Relaxed crystal structures

Si12CO24 (P1), no spin, relaxed in r2SCAN:
{"group": "P1", "cell": {"a": 9.354, "b": 10.431, "c": 11.563, "alpha": 134.29, "beta": 66.32, "gamma": 124.17}, "sites": [["Si", "1a", 0.2048, 0.8888, 0.6898], ["Si", "1a", 0.8122, 0.1114, 0.284], ["Si", "1a", 0.2132, 0.3188, 0.2883], ["Si", "1a", 0.8179, 0.685, 0.6751], ["Si", "1a", 0.5231, 0.2931, 0.8828], ["Si", "1a", 0.5253, 0.7129, 0.0915], ["Si", "1a", 0.4981, 0.1965, 0.0902], ["Si", "1a", 0.4948, 0.7729, 0.8736], ["Si", "1a", 0.2519, 0.6489, 0.3167], ["Si", "1a", 0.8095, 0.3595, 0.6497], ["Si", "1a", 0.2028, 0.5609, 0.6557], ["Si", "1a", 0.7666, 0.3948, 0.3077], ["O", "1a", 0.5176, 0.5005, -0.0102], ["O", "1a", 0.5104, -0.0078, -0.0169], ["O", "1a", 0.5709, 0.2771, -0.0094], ["O", "1a", 0.4633, 0.7194, -0.0149], ["O", "1a", 0.0069, 0.8599, 0.7499], ["O", "1a", 0.0135, 0.2019, 0.2414], ["O", "1a", 0.9219, 0.3967, 0.1694], ["O", "1a", 0.004, 0.4704, 0.7071], ["O", "1a", 0.3069, 0.5062, 0.2907], ["O", "1a", 0.7679, 0.5123, 0.6792], ["O", "1a", 0.2464, 0.7608, 0.6939], ["O", "1a", 0.7186, 0.2055, 0.2863], ["O", "1a", 0.3355, 0.1179, 0.8057], ["O", "1a", 0.7245, 0.8757, 0.1458], ["O", "1a", 0.3012, 0.1677, 0.1511], ["O", "1a", 0.6737, 0.768, 0.7717], ["O", "1a", 0.2282, 0.8138, 0.5084], ["O", "1a", 0.7924, 0.1714, 0.4593], ["O", "1a", 0.2275, 0.3964, 0.4643], ["O", "1a", 0.8265, 0.594, 0.4881], ["O", "1a", 0.6721, 0.2772, 0.7456], ["O", "1a", 0.4098, 0.7717, 0.2551], ["O", "1a", 0.6113, 0.3637, 0.2528], ["O", "1a", 0.3334, 0.6129, 0.7538], ["C", "1a", 0.088, 0.4624, 0.1518]]}

BeSi12O24 (P1), no spin, relaxed in r2SCAN:
{"group": "P1", "cell": {"a": 9.421, "b": 10.339, "c": 11.374, "alpha": 134.35, "beta": 66.66, "gamma": 123.84}, "sites": [["Si", "1a", 0.2048, 0.8888, 0.6898], ["Si", "1a", 0.8195, 0.1222, 0.2784], ["Si", "1a", 0.2108, 0.3218, 0.2845], ["Si", "1a", 0.8163, 0.6856, 0.6761], ["Si", "1a", 0.5261, 0.2882, 0.8797], ["Si", "1a", 0.5504, 0.7228, 0.0901], ["Si", "1a", 0.4775, 0.1855, 0.0921], ["Si", "1a", 0.4916, 0.7675, 0.8744], ["Si", "1a", 0.2828, 0.6637, 0.3126], ["Si", "1a", 0.8135, 0.3569, 0.6482], ["Si", "1a", 0.1986, 0.5553, 0.6563], ["Si", "1a", 0.7425, 0.3876, 0.3042], ["O", "1a", 0.5334, 0.5041, -0.0131], ["O", "1a", 0.4941, -0.0179, -0.015], ["O", "1a", 0.5666, 0.27, -0.0086], ["O", "1a", 0.4596, 0.7132, -0.0118], ["O", "1a", 0.0079, 0.8605, 0.7431], ["O", "1a", 0.0167, 0.2321, 0.2419], ["O", "1a", 0.8796, 0.4017, 0.1688], ["O", "1a", 0.0035, 0.4669, 0.7132], ["O", "1a", 0.3267, 0.5154, 0.2921], ["O", "1a", 0.7753, 0.5168, 0.6837], ["O", "1a", 0.2393, 0.7588, 0.699], ["O", "1a", 0.7076, 0.2016, 0.2852], ["O", "1a", 0.3342, 0.1217, 0.8098], ["O", "1a", 0.7492, 0.8841, 0.1285], ["O", "1a", 0.2795, 0.1515, 0.1371], ["O", "1a", 0.6752, 0.774, 0.7829], ["O", "1a", 0.2405, 0.8176, 0.5062], ["O", "1a", 0.8062, 0.1749, 0.4525], ["O", "1a", 0.2149, 0.3871, 0.4605], ["O", "1a", 0.8079, 0.5893, 0.4888], ["O", "1a", 0.6706, 0.2634, 0.7366], ["O", "1a", 0.457, 0.7959, 0.2671], ["O", "1a", 0.5673, 0.3477, 0.2688], ["O", "1a", 0.3343, 0.6024, 0.7477], ["Be", "1a", 0.0588, 0.4942, 0.1773]]}
